Relaxed structures: I4/mmm SrO2(001) on Fddd Sc2S3(001)

6 cells of SrO2(001) on 2 of Sc2S3(001), with [100] along [100]; the film is strained by +4.6% and −2.0% in the plane and −0.5% along its normal. The learned potential PET-MAD placed the film on the substrate, for up to three pairs of terminations. DFT then relaxed up to 6 Å on each side of the interface, with the rest of the substrate held and the rest of the film rigid, and the same atoms of each slab alone.

The strained slab of I4/mmm SrO2(001) alone (72 O and 36 Sr atoms), relaxed in r2SCAN+rVV10:
108
Lattice="-4.2809 6.0181 0 -8.4602 -6.0181 0 0 0 32" pbc="T T F"
O -9.263 -2.141 7.001
O -6.444 -0.134 7.001
O -11.405 0.866 7.001
O -3.624 1.871 7.001
O -8.586 2.874 7.001
O -5.765 4.879 7.001
Sr -6.783 -2.642 7.801
Sr -3.962 -0.637 7.801
Sr -8.924 0.367 7.801
Sr -1.143 1.37 7.802
Sr -6.103 2.372 7.801
Sr -3.283 4.379 7.801
O -9.264 -2.139 8.502
O -6.443 -0.135 8.502
O -11.403 0.871 8.502
O -3.623 1.872 8.502
O -8.582 2.876 8.502
O -5.763 4.882 8.502
O -6.79 -2.634 10.312
O -3.97 -0.627 10.311
O -8.93 0.376 10.311
O -1.149 1.377 10.312
O -6.11 2.382 10.312
O -3.289 4.387 10.311
Sr -9.262 -2.138 11.048
Sr -6.443 -0.132 11.048
Sr -11.403 0.871 11.048
Sr -3.622 1.874 11.048
Sr -8.583 2.877 11.048
Sr -5.763 4.883 11.048
O -6.776 -2.643 11.794
O -3.956 -0.637 11.794
O -8.917 0.366 11.794
O -1.136 1.369 11.794
O -6.097 2.372 11.794
O -3.276 4.378 11.794
O -9.256 -2.142 13.6
O -6.436 -0.136 13.6
O -11.397 0.866 13.6
O -3.616 1.87 13.6
O -8.577 2.873 13.6
O -5.757 4.879 13.6
Sr -6.776 -2.643 14.349
Sr -3.956 -0.637 14.349
Sr -8.916 0.366 14.349
Sr -1.135 1.369 14.349
Sr -6.096 2.372 14.349
Sr -3.276 4.378 14.349
O -9.257 -2.142 15.098
O -6.436 -0.136 15.098
O -11.397 0.867 15.098
O -3.616 1.87 15.098
O -8.577 2.873 15.098
O -5.757 4.879 15.098
O -6.776 -2.644 16.903
O -3.956 -0.638 16.903
O -8.917 0.365 16.903
O -1.136 1.368 16.903
O -6.096 2.371 16.903
O -3.276 4.377 16.903
Sr -9.256 -2.142 17.652
Sr -6.436 -0.136 17.652
Sr -11.396 0.867 17.652
Sr -3.616 1.87 17.652
Sr -8.576 2.874 17.652
Sr -5.756 4.88 17.652
O -6.776 -2.643 18.401
O -3.956 -0.637 18.401
O -8.917 0.366 18.401
O -1.136 1.369 18.401
O -6.097 2.372 18.401
O -3.276 4.378 18.401
O -9.256 -2.142 20.206
O -6.436 -0.136 20.206
O -11.397 0.866 20.206
O -3.616 1.87 20.206
O -8.577 2.873 20.206
O -5.757 4.879 20.206
Sr -6.786 -2.643 20.947
Sr -3.966 -0.637 20.947
Sr -8.927 0.366 20.947
Sr -1.146 1.369 20.947
Sr -6.107 2.372 20.947
Sr -3.287 4.378 20.947
O -9.271 -2.14 21.695
O -6.451 -0.134 21.695
O -11.411 0.869 21.695
O -3.631 1.872 21.695
O -8.591 2.875 21.695
O -5.771 4.881 21.695
O -6.78 -2.648 23.51
O -3.96 -0.642 23.51
O -8.92 0.361 23.51
O -1.14 1.364 23.51
O -6.1 2.367 23.51
O -3.28 4.373 23.51
Sr -9.263 -2.15 24.22
Sr -6.443 -0.144 24.22
Sr -11.404 0.86 24.22
Sr -3.623 1.863 24.22
Sr -8.584 2.866 24.22
Sr -5.764 4.872 24.22
O -6.786 -2.654 25.017
O -3.966 -0.648 25.017
O -8.927 0.355 25.017
O -1.146 1.358 25.017
O -6.107 2.361 25.017
O -3.286 4.367 25.017
